Relaxed structures from a DFT study of an O vacancy near the interface of amorphous Al2O3 on amorphous InGaZnO4

They can include metastable forms and reference structures, such as a clean host or a free molecule. Learned potentials proposed many of the starting structures, and made any amorphous part.

A periodic cell (Al52Ga20In20O158Zn20), relaxed in r2SCAN:
270
Lattice="11 0 0 0 11 0 0 0 25.6374" pbc="T T T"
Ga 8.293 3.724 0.204
O 0.28 9.894 0.218
In 2.621 3.913 0.498
O 7.58 9.264 0.458
O 5.649 7.178 0.65
Zn 3.633 0.464 0.703
O 9.03 5.296 0.979
Ga 5.689 5.287 1.055
In 10.996 6.081 1.098
In 3.565 7.501 1.118
O 1.379 7.69 1.115
In 9.512 8.976 1.055
O 5.851 3.243 1.161
O 3.837 5.37 1.395
O 3.057 2.165 1.637
O 9.065 2.667 1.567
Zn 10.962 2.877 1.6
O 3.31 9.706 1.633
O 0.385 0.939 1.714
Zn 1.449 9.625 1.825
Zn 6.896 10.291 1.879
O 5.354 0.313 2.209
O 0.917 4.44 2.184
Ga 5.749 2.064 2.495
O 9.699 7.438 2.549
O 8.8 10.434 2.607
Zn 8.479 5.697 2.806
O 6.44 5.579 2.858
Ga 10.379 0.291 3.071
O 4.38 7.704 3.157
Ga 2.852 1.978 3.428
Zn 8.763 2.831 3.444
O 0.392 9.689 3.495
In 4.281 9.873 3.531
O 1.168 6.69 3.745
O 7.098 1.901 3.772
O 4.6 2.67 3.87
O 6.382 9.496 3.929
Zn 5.013 4.691 3.952
Ga 1.341 4.82 3.964
Ga 10.797 7.892 3.971
O 2.908 0.335 4.223
O 9.253 4.512 4.204
In 6.18 7.381 4.228
O 9.925 1.419 4.43
O 1.605 2.924 4.352
Zn 2.985 7.067 4.358
In 7.764 0.021 4.58
O 3.213 5.116 4.583
Zn 1.603 10.092 5.009
O 7.981 6.98 5.128
O 3.063 8.824 5.189
Ga 5.707 2.362 5.465
O 6.189 4.169 5.504
Zn 0.043 2.712 5.607
O 10.76 8.062 5.777
O 0.778 4.774 5.856
In 8.261 5.015 5.927
O 8.965 10.133 5.97
O 6.644 0.922 6.119
O 5.15 6.819 6.058
In 2.736 3.918 6.319
O 4.128 2.235 6.545
Zn 0.342 6.424 6.692
In 8.785 8.188 6.755
O 1.024 10.63 6.789
Zn 2.789 0.801 7.046
In 3.998 8.227 6.994
O 9.726 2.465 7.13
O 1.461 2.411 7.15
In 10.013 0.351 7.275
Zn 5.633 5.325 7.319
O 9.476 6.216 7.396
O 4.261 10.318 7.386
O 1.881 7.498 7.594
O 7.447 4.423 7.77
O 7.025 8.777 7.841
Ga 0.944 9.085 7.824
In 6.399 10.815 7.863
O 3.963 4.45 7.951
In 8.039 2.558 8.544
Ga 4.347 2.672 8.494
O 10.214 8.911 8.473
O 8.363 0.355 8.601
O 6.027 1.895 8.668
In 0.247 3.054 8.752
Zn 8.543 5.52 9.008
O 3.294 1.121 9.072
O 4.241 8.26 9.117
O 5.923 6.038 9.24
O 10.871 0.987 9.327
O 1.977 9.66 9.336
Ga 3.879 10.152 9.291
O 9.467 3.838 9.633
Zn 2.273 7.521 9.594
In 6.337 8.076 9.678
Zn 1.599 0.469 9.963
O 1.658 3.894 9.994
O 5.635 10.423 9.983
Ga 10.006 7.955 10.089
O 8.338 7.081 10.206
Ga 4.703 5.236 10.335
O 4.498 3.37 10.355
O 0.483 6.935 10.39
In 9.308 0.244 10.572
Zn 5.956 1.468 10.597
O 7.897 1.812 10.727
O 3.197 6.335 10.782
Ga 2.835 2.981 11.167
O 9.764 9.366 11.305
O 2.085 1.365 11.567
In 1.22 5.338 11.611
In 9.171 3.108 11.701
O 3.441 9.323 11.779
O 5.432 5.881 12.001
Zn 7.507 6.384 11.986
Ga 4.248 7.471 11.964
O 5.957 8.408 11.974
Zn 5.109 10.305 12.239
O 5.153 1.23 12.297
O 10.998 3.668 12.285
O 10.089 1.02 12.488
O 2.823 4.168 12.548
O 8.127 4.68 12.47
Ga 0.906 1.23 12.946
Ga 9.84 8.919 13.113
O 8.335 7.776 13.25
Ga 2.335 9.117 13.275
Zn 4.353 4.845 13.428
O 0.584 8.277 13.4
O 3.275 7.348 13.489
O 0.585 5.626 13.631
Ga 5.962 2.017 13.702
O 7.826 2.202 13.764
Ga 6.721 8.459 13.808
O 1.542 10.748 13.837
O 5.894 3.825 14.012
O 6.305 10.219 14.044
Al 0.086 4.002 14.093
Al 7.749 4.092 14.089
O 0.854 2.396 14.32
Al 0.67 6.997 14.643
O 9.55 9.989 14.573
In 9.328 1.103 14.785
O 9.439 3.823 14.845
O 7.469 5.607 15.053
O 3.135 9.248 15.063
O 5.744 7.624 15.223
O 4.147 5.701 15.319
Al 3.666 7.523 15.309
O 5.361 1.458 15.394
O 10.228 7.274 15.604
Al 1.962 10.453 15.59
O 2.001 6.783 15.727
Al 6.219 10.934 15.667
O 3.087 3.392 15.771
Al 5.835 5.721 15.841
O 0.704 4.259 15.984
Al 8.666 6.517 16.044
Al 1.413 2.507 16.053
Al 2.48 5.05 16.05
Al 9.853 9.018 16.073
O 7.865 0.315 16.218
O 2.264 0.997 16.279
O 8.198 8.279 16.321
O 0.504 9.69 16.345
Al 4.613 2.774 16.4
O 10.53 1.883 16.473
Al 9.806 3.577 16.669
O 5.752 4.125 16.777
O 5.553 9.758 16.782
Al 6.539 8.238 16.94
O 8.079 2.826 17.229
O 8.949 5.163 17.181
O 3.982 7.676 17.271
O 6.672 6.414 17.37
Al 7.292 4.346 17.626
O 2.764 10.179 17.69
Al 7.917 1.166 17.773
O 2.542 5.214 17.82
Al 4.217 9.32 17.848
O 4.3 1.952 17.913
O 1.556 2.597 18.022
Al 2.652 1.059 18.13
Al 1.024 9.606 18.06
Al 2.756 6.881 18.314
O 10.343 3.53 18.477
O 1.396 7.96 18.522
O 10.207 9.119 18.515
O 6.497 0.547 18.62
Al 10.908 1.807 18.642
Al 1.195 4.313 18.645
O 6.786 8.524 18.708
O 0.896 0.229 18.808
O 9.344 0.836 18.753
O 0.156 5.757 18.872
Al 9.49 5.064 19.207
Al 7.238 6.809 19.153
Al 10.73 7.455 19.249
O 7.503 4.769 19.328
O 8.98 6.854 19.307
Al 5.131 1.533 19.455
O 4.585 9.357 19.624
Al 9.509 10.318 19.644
Al 6.409 9.989 19.79
O 3.353 0.901 19.878
O 3.487 6.758 19.923
O 1.941 4.246 20.32
O 5.978 6.411 20.342
O 0.493 1.94 20.433
O 6.003 2.833 20.404
O 8.024 10.192 20.5
Al 1.021 0.221 20.708
Al 4.874 7.782 20.748
Al 6.17 4.642 20.784
O 2.095 9.766 20.813
O 5.597 0.377 20.856
O 9.816 4.708 20.925
Al 3.787 10.483 20.946
Al 2.983 5.499 21.046
O 0.138 7.499 20.973
O 10.484 10.395 21.065
O 6.231 8.807 21.45
Al 1.367 3.006 21.469
O 4.405 4.603 21.627
Al 6.612 1.692 21.788
Al 0.094 5.797 21.799
Al 1.693 8.194 21.75
O 3.64 8.27 21.998
O 1.859 6.313 22.129
Al 7.618 9.648 22.136
O 8.291 2.35 22.174
O 7.217 4.871 22.285
Al 8.895 4.188 22.361
O 1.061 0.48 22.522
O 2.739 2.454 22.51
O 0.538 4.025 22.608
O 3.914 10.914 22.744
Al 4.169 3.404 22.916
Al 10.645 10.268 22.856
O 7.032 0.141 23
O 9.815 5.972 23.045
O 9.09 9.105 22.983
O 5.624 2.438 23.069
Al 2.532 0.843 23.33
O 0.799 8.875 23.253
O 5.075 6.501 23.559
Al 4.177 7.957 23.634
Al 6.608 5.781 23.69
Al 9.305 7.478 23.727
Al 8.687 1.715 23.812
Al 5.399 10.866 23.771
O 10.019 0.545 24.147
O 9.394 3.558 24.107
O 7.61 7.194 24.165
Al 0.162 3.914 24.29
O 5.414 9.151 24.267
O 4.108 3.554 24.675
O 2.859 8.051 24.77
O 2.165 0.491 24.982
O 7.503 2.155 25.03
Al 5.726 2.595 25
Al 1.082 8.387 24.981
O 5.092 0.897 25.135
O 6.712 4.722 25.121
O 1.073 5.115 25.187
O 10.315 7.636 25.185
Al 6.557 8.172 25.203
O 0.608 2.561 25.329
Al 0.456 0.736 25.471

A periodic cell (Al104Ga40In40O315Zn40, charge +2), relaxed in HSE06:
539
Lattice="11 11 0 -11 11 0 0 0 25.6374" pbc="T T T"
Zn 1.657 20.33 0.081
O -3.408 9.529 0.18
O 0.298 9.898 0.233
Ga -2.632 14.775 0.176
O -0.056 21.145 0.197
Ga -2.677 3.78 0.263
O 7.735 9.229 0.336
O 0.317 18.564 0.252
In 2.588 3.968 0.514
In 2.715 14.865 0.51
O 5.762 7.121 0.572
O -5.141 7.2 0.685
Zn -4.186 11.222 0.7
Zn 3.649 11.446 0.703
Zn -7.389 11.487 0.746
In -1.572 9.079 1.038
Ga -5.223 5.255 1.085
O -1.93 5.331 1.068
In -7.156 7.497 1.073
In 3.665 7.536 1.073
O 1.443 7.706 1.104
Ga -5.304 16.271 1.068
O -2.023 16.335 1.081
In -1.393 19.947 1.106
In 0.008 6.164 1.152
O -5.184 14.205 1.156
O 5.839 14.225 1.168
O 3.849 5.405 1.317
O -7.802 9.492 1.31
O 3.894 16.42 1.258
Zn 7.092 10.611 1.428
O -1.916 13.717 1.522
In -0.112 16.999 1.493
O -1.96 2.71 1.603
O 3.354 9.725 1.635
O 3.076 13.144 1.638
O -7.888 13.199 1.632
Zn -0.022 13.823 1.563
Zn -0.078 3 1.678
O 0.364 11.936 1.704
O 0.403 1.128 1.775
Zn 1.48 9.604 1.84
O -5.638 11.266 2.089
O 1.034 15.356 2.089
O 0.957 4.51 2.206
O 5.529 11.288 2.199
O -1.311 7.546 2.525
O -2.203 10.531 2.489
Ga -5.398 13.054 2.511
Ga 5.807 13.06 2.531
O 8.749 10.508 2.576
O -1.405 18.456 2.612
O -4.585 5.574 2.875
Zn -2.509 5.769 2.898
O -4.637 16.549 2.877
Zn -2.663 16.732 2.942
Ga 10.421 11.26 3.022
O -6.682 7.683 3.095
O 4.405 7.705 3.123
Ga -0.631 11.27 3.086
In -6.852 9.825 3.349
Ga -8.239 12.983 3.405
Ga 2.898 12.963 3.439
Zn -2.284 13.797 3.42
O 1.076 17.665 3.378
Zn -2.2 2.789 3.516
O 0.425 9.725 3.503
In 4.353 9.876 3.513
O 0.307 20.678 3.48
O -3.906 12.829 3.574
O 1.103 6.725 3.753
O 7.115 12.904 3.823
O -6.464 13.636 3.91
O 4.629 13.657 3.871
Ga 1.451 15.807 3.889
Ga 1.317 4.861 4.019
Ga -0.232 7.969 3.97
O -8.148 11.287 4.045
Zn -6.012 15.679 4.01
Zn 5.064 15.656 4.003
Ga -0.219 18.965 3.95
O -1.746 4.506 4.242
O -5.008 9.428 4.248
In -3.566 10.857 4.206
O 2.952 11.314 4.17
O -1.779 15.457 4.218
Zn 2.867 18.086 4.237
Zn 2.953 7.086 4.275
In -4.924 7.365 4.283
O 6.242 9.478 4.309
O 1.674 13.96 4.329
O -1.027 1.388 4.418
O 1.583 2.958 4.37
In 6.099 7.396 4.362
In 7.716 10.959 4.542
O -0.933 12.452 4.462
O 3.24 16.175 4.509
O 3.191 5.138 4.595
Zn -9.472 10.12 4.926
O -3.063 6.942 5.024
Zn 1.651 10.121 5.035
O -8.079 8.768 5.112
O -3.081 17.883 5.139
O 3.047 8.808 5.153
Ga 5.728 13.348 5.509
Ga -5.385 13.352 5.514
O -4.812 15.113 5.501
O 6.196 15.155 5.534
Zn 0.037 2.661 5.618
O -2.206 10.061 5.553
Zn 0.082 13.964 5.594
O 0.863 15.894 5.732
O -0.279 18.976 5.734
O -0.321 8.12 5.77
O 0.799 4.847 5.906
In -2.751 5.029 5.937
O -4.385 11.904 5.937
O 8.927 10.089 5.956
In -2.758 15.935 5.967
O -5.893 6.806 6.088
O 5.073 6.827 6.14
O 6.694 11.937 6.149
In 2.782 14.981 6.308
In 2.71 3.948 6.362
In -1.192 11.558 6.513
O 4.119 13.274 6.54
In -2.287 8.228 6.623
O -6.92 13.229 6.588
Zn 0.316 6.515 6.713
O 0.861 10.731 6.725
Zn 0.312 17.424 6.741
In -2.243 19.147 6.735
O -10.015 10.628 6.757
In -7.094 8.242 6.901
In 3.897 8.277 6.987
O -1.296 13.628 7.01
Zn -8.281 11.825 7.09
Zn 2.717 11.907 7.096
O 1.448 13.549 7.139
O -1.281 2.43 7.15
O 1.435 2.434 7.159
O -6.785 10.323 7.285
In 9.952 11.319 7.253
O -1.587 6.304 7.368
O 4.202 10.369 7.356
Zn -5.396 16.365 7.396
Zn 5.633 16.355 7.382
O -1.543 17.174 7.397
O 1.753 7.683 7.629
O 1.843 18.512 7.588
In -4.624 10.811 7.663
O -3.549 4.444 7.773
O -3.938 8.806 7.783
In 6.398 10.807 7.85
O -3.602 15.421 7.803
Ga 0.933 20.112 7.831
O 7.043 8.78 7.882
Ga 0.824 9.289 7.911
O 3.958 15.475 7.941
O 3.958 4.427 7.955
O -2.562 11.421 8.146
O -0.798 19.88 8.441
In -2.939 13.543 8.505
In 8.029 13.565 8.537
Ga -6.622 13.665 8.537
Ga 4.347 13.715 8.521
O -0.868 9.049 8.645
O 8.354 11.367 8.619
O -4.944 12.852 8.648
O 6.022 12.929 8.675
In 0.223 3.015 8.773
In 0.227 14.024 8.783
Zn -2.455 5.553 8.994
O -6.775 8.268 9.012
Zn -2.441 16.468 9.039
O 4.198 8.313 9.091
O -7.682 12.089 9.087
O 3.269 12.19 9.077
Ga -7.098 10.155 9.181
Ga 3.859 10.214 9.236
O -0.112 0.96 9.346
O -5.081 6.065 9.294
O 5.875 6.066 9.293
O -9.007 9.665 9.316
O 1.959 9.766 9.359
O -0.063 12.089 9.494
O -1.548 3.848 9.617
Zn 2.245 7.591 9.602
In -4.7 8.112 9.604
O -1.576 14.755 9.645
Zn 2.271 18.527 9.583
In 6.29 8.084 9.683
O -5.294 10.337 9.806
O 5.6 10.456 9.941
O 1.616 3.871 10.012
In -1.65 10.925 9.989
Zn -9.381 11.442 10.011
O 1.633 14.907 10.008
Zn 1.631 11.526 10.114
Ga -1.024 18.944 10.062
O -2.691 7.095 10.222
Ga -1.012 7.921 10.168
O -2.669 18.045 10.212
Ga 4.673 5.252 10.39
O 0.475 6.926 10.412
O -6.532 14.395 10.351
O 4.477 14.425 10.367
Ga 4.702 16.28 10.41
O 0.461 17.936 10.387
In 9.318 11.275 10.582
Zn -4.882 12.214 10.551
Zn 5.979 12.448 10.595
O -2.935 12.487 10.594
O 7.917 12.829 10.736
O 3.181 6.385 10.791
O 3.214 17.404 10.797
Ga 2.823 2.98 11.161
Ga 2.823 14.034 11.193
O -1.254 9.389 11.324
O -1.271 20.371 11.269
In 1.218 5.337 11.616
O -8.927 12.373 11.605
In 1.144 16.32 11.592
In -1.866 3.174 11.689
O 2.143 12.42 11.696
In -1.816 13.825 11.734
O 3.392 9.338 11.845
O -7.602 9.349 11.852
O 5.415 5.907 12.038
Zn -3.521 6.421 11.997
Ga -6.78 7.502 12.014
Ga 4.208 7.501 11.989
O 5.901 8.446 11.954
O -5.097 8.45 12.018
Zn -3.455 17.257 11.97
O -5.589 5.92 12.067
O -5.784 12.199 12.229
O -0.06 3.73 12.3
Zn 5.042 10.335 12.274
O 5.196 12.246 12.312
O -0.058 14.655 12.275
Zn -5.977 10.304 12.395
O -2.895 15.503 12.397
O -0.927 1.054 12.517
O 2.822 4.185 12.521
O -2.932 4.7 12.492
O 2.806 15.257 12.533
O -0.88 12.07 12.806
Ga 0.885 1.247 12.975
Ga -1.198 9 13.139
Ga 0.943 12.269 13.066
Ga -1.204 19.883 13.053
O -2.708 18.742 13.218
O -2.694 7.817 13.273
Ga -8.717 9.125 13.318
Ga 2.312 9.136 13.346
Zn 4.333 4.862 13.433
O 0.55 8.321 13.444
O 0.55 19.273 13.382
O 3.262 7.362 13.532
Zn 4.312 15.888 13.48
O 3.245 18.366 13.544
O 0.555 16.605 13.625
O 0.639 5.639 13.655
Ga -5.086 13.012 13.681
Ga 5.936 13.051 13.736
Ga 6.676 8.442 13.759
Ga -4.315 8.464 13.83
O -3.239 13.162 13.758
O 7.797 13.244 13.814
O -9.537 10.746 13.886
O 1.577 10.774 13.928
O -5.145 14.815 14.036
Al 0.067 4.037 14.097
Al -3.282 4.121 14.116
O -4.756 10.211 14.109
O 6.276 10.196 14.062
O 5.851 14.852 14.072
Al -3.266 15.028 14.052
Al 0.054 14.981 14.062
O 0.87 2.451 14.314
O 0.975 13.503 14.381
O 9.508 9.99 14.492
O -1.502 9.985 14.646
Al 0.66 17.981 14.605
Al 0.671 7.017 14.657
In -1.697 12.118 14.805
In 9.288 12.106 14.76
O -1.574 14.745 14.844
O -1.575 3.901 14.859
O -3.535 16.567 15.015
O -3.569 5.619 15.106
O -7.952 9.248 15.125
O 3.132 9.244 15.129
O 5.759 7.598 15.228
O 4.132 5.691 15.345
Al 3.653 7.514 15.336
O -5.279 7.64 15.277
Al -7.39 7.529 15.351
O -5.691 12.458 15.378
O 5.337 12.464 15.424
O 4.096 16.727 15.407
O -0.808 18.276 15.511
O -0.778 7.265 15.619
Al -9.144 10.436 15.63
Al 1.977 10.467 15.666
Al 6.203 10.932 15.668
Al -4.81 10.96 15.702
O 3.065 3.388 15.799
O 1.988 6.788 15.767
Al -5.165 16.681 15.812
O 1.936 17.795 15.762
Al -5.203 5.732 15.889
O 3.061 14.444 15.906
Al -1.2 20.001 15.933
O 0.686 4.267 16.024
Al -2.347 17.507 15.976
Al 1.384 2.516 16.054
Al 2.459 5.049 16.066
Al -2.337 6.517 16.051
Al -1.144 8.998 16.088
Al 1.405 13.553 16.122
O 0.639 15.298 16.056
Al 2.394 16.076 16.133
O 7.853 11.321 16.211
O 8.2 8.261 16.328
O -3.176 11.382 16.25
O -8.809 11.975 16.309
O 2.242 12.03 16.346
O -0.51 1.9 16.434
O -2.798 8.263 16.392
O 0.495 9.691 16.38
Al -6.394 13.785 16.391
Al 4.598 13.782 16.447
O 0.392 20.67 16.417
O -0.447 12.939 16.59
Al -1.208 3.598 16.662
Al -1.146 14.654 16.68
O -5.464 9.779 16.836
O 5.559 9.752 16.795
O -5.223 15.106 16.791
O 5.727 15.135 16.831
Al 6.526 8.219 16.92
Al -4.472 8.242 16.964
O -2.018 16.21 17.138
O -2.074 5.184 17.216
O 8.066 13.848 17.232
O -7.095 7.7 17.318
O 3.99 7.676 17.284
O -2.868 13.873 17.299
O -4.381 6.425 17.423
O -4.312 17.379 17.368
Al -3.72 4.361 17.643
Al -3.661 15.402 17.607
O 2.752 10.192 17.71
O 2.533 5.217 17.836
Al 4.205 9.326 17.834
O -8.318 10.142 17.755
Al -3.082 12.215 17.799
Al 7.911 12.184 17.758
Al -6.823 9.343 17.858
O -6.729 12.92 17.887
O 2.341 16.284 17.916
O 1.531 2.601 18.032
O 4.29 12.951 17.96
Al 1.01 9.613 18.085
Al -8.398 12.056 18.122
O 1.549 13.627 18.101
Al 0.927 20.586 18.131
Al 2.639 12.076 18.171
Al 2.74 6.891 18.299
Al 2.705 17.92 18.362
O -0.667 3.554 18.476
O 1.393 7.975 18.549
Al 1.165 4.333 18.63
O -0.793 9.135 18.557
O 6.504 11.562 18.631
Al -0.104 12.831 18.611
O -0.631 14.659 18.6
O 1.271 18.893 18.629
Al -0.106 1.843 18.655
O -4.254 8.526 18.748
O 6.799 8.505 18.698
O -4.5 11.578 18.671
O -0.798 20.138 18.742
O -10.135 11.248 18.834
O 0.879 11.242 18.825
O -1.672 11.878 18.802
O 9.332 11.886 18.759
Al 1.195 15.271 18.85
O 0.139 5.785 18.866
Al -3.765 17.805 19.129
Al -1.518 5.093 19.201
Al -3.772 6.806 19.166
O -2.035 6.875 19.34
Al -0.277 7.473 19.271
O -2.004 17.784 19.342
O -3.509 4.781 19.351
Al -5.904 12.539 19.416
O -3.474 15.75 19.354
Al -0.352 18.486 19.407
Al 5.138 12.539 19.48
Al -1.574 16.004 19.498
O 4.585 9.368 19.609
O -6.427 9.399 19.651
Al -1.478 10.347 19.661
Al 9.496 10.422 19.715
O 0.227 16.685 19.694
Al -4.588 10.012 19.787
Al 6.407 9.989 19.774
O 3.494 6.768 19.905
O -7.654 11.921 19.883
O 3.309 11.916 19.929
O 3.508 17.789 19.935
O 1.907 4.282 20.318
O 5.985 6.41 20.329
O 0.506 1.987 20.44
O -5.016 6.425 20.387
O 0.497 12.97 20.447
O -5.044 13.85 20.373
O 6.001 13.836 20.449
O 2.138 15.135 20.398
O -2.976 10.178 20.512
O 8.004 10.226 20.517
Al -6.11 7.81 20.732
Al 4.873 7.792 20.718
Al 1.044 11.235 20.7
Al -9.97 11.283 20.703
O -8.91 9.793 20.804
O 2.107 9.767 20.846
Al 6.213 15.646 20.814
Al -4.897 15.662 20.772
O -1.175 4.743 20.921
Al -7.219 10.528 20.944
O -5.411 11.396 20.908
O 5.574 11.379 20.854
Al 2.97 5.521 21.021
O 0.154 7.514 20.989
Al 3.798 10.486 20.953
Al 3.072 16.489 21.039
O -0.502 10.428 21.074
O 10.473 10.556 21.125
O -0.1 18.67 21.17
O -1.435 15.776 21.291
O 6.235 8.808 21.408
Al 1.356 3.057 21.479
O -4.804 8.827 21.495
Al 1.479 13.908 21.509
O 4.372 4.586 21.584
Al -4.514 12.761 21.723
O 4.46 15.627 21.693
Al 0.179 16.641 21.689
Al 1.754 19.29 21.742
Al 0.103 5.82 21.788
Al 1.726 8.187 21.764
Al 6.623 12.683 21.814
O 3.67 8.235 22.003
O -7.364 8.278 22.036
O 1.881 17.395 22.035
O 1.866 6.314 22.13
Al -3.338 9.538 22.107
Al 7.576 9.674 22.144
O 8.29 13.41 22.191
O -3.756 4.907 22.314
O -2.818 13.146 22.286
O -3.919 15.714 22.307
Al -2.073 4.255 22.371
O -9.875 11.529 22.517
O 1.077 11.514 22.527
O -8.269 13.505 22.532
Al -2.361 14.884 22.469
O 0.511 4.047 22.623
O 2.814 13.418 22.575
O 0.624 15.02 22.561
Al -0.306 10.232 22.839
O -7.129 10.938 22.757
O 3.925 10.87 22.767
Al -0.822 18.961 22.781
O -1.853 9.058 22.917
Al 4.231 14.389 22.942
Al -6.841 14.457 22.933
Al -0.355 21.548 22.914
O 9.122 9.312 22.951
O 6.987 11.147 22.982
O -1.172 5.981 23.052
O -3.931 10.953 23.144
O -5.41 13.407 23.091
O 5.674 13.44 23.111
O 0.702 19.891 23.196
O 0.84 8.871 23.27
Al 2.558 11.804 23.35
Al -8.468 11.924 23.379
O -0.318 17.403 23.379
O -5.924 6.43 23.636
O 5.031 6.371 23.557
Al -6.855 7.835 23.641
Al 4.232 7.889 23.633
Al -4.351 5.79 23.728
Al -1.66 7.484 23.743
Al -5.662 10.775 23.734
Al -4.374 16.768 23.693
Al 5.406 10.79 23.775
Al -2.623 12.131 23.791
Al 8.707 12.879 23.832
O -3.321 18.107 24.017
O -3.393 7.262 24.108
O -1.033 11.421 24.127
O 10.058 11.789 24.104
O -1.646 14.862 24.121
O -1.608 3.636 24.154
O 5.505 9.073 24.233
Al 0.145 14.914 24.233
Al 0.166 3.996 24.315
O -5.755 9.092 24.337
Al 1.099 17.788 24.464
O -6.927 14.498 24.689
O 4.156 14.517 24.696
O 2.719 18.641 24.731
O 2.913 8.077 24.764
Al 1.114 8.397 25.008
O -8.89 11.411 25.011
O 2.168 11.519 24.999
Al 5.751 13.534 25.022
Al -5.272 13.672 25.006
Al 6.738 8.081 25.105
O -5.837 11.827 25.136
O -3.493 12.898 25.126
O 7.528 13.165 25.082
O -4.286 15.544 25.066
O 1.205 16.104 25.084
O -4.207 4.767 25.171
O 1.054 5.198 25.21
O -0.706 7.687 25.215
Al -4.401 8.249 25.173
O 5.146 11.824 25.154
O 0.689 2.656 25.344
O 0.541 13.561 25.263
Al 0.453 11.715 25.477
Al 0.384 0.874 25.587
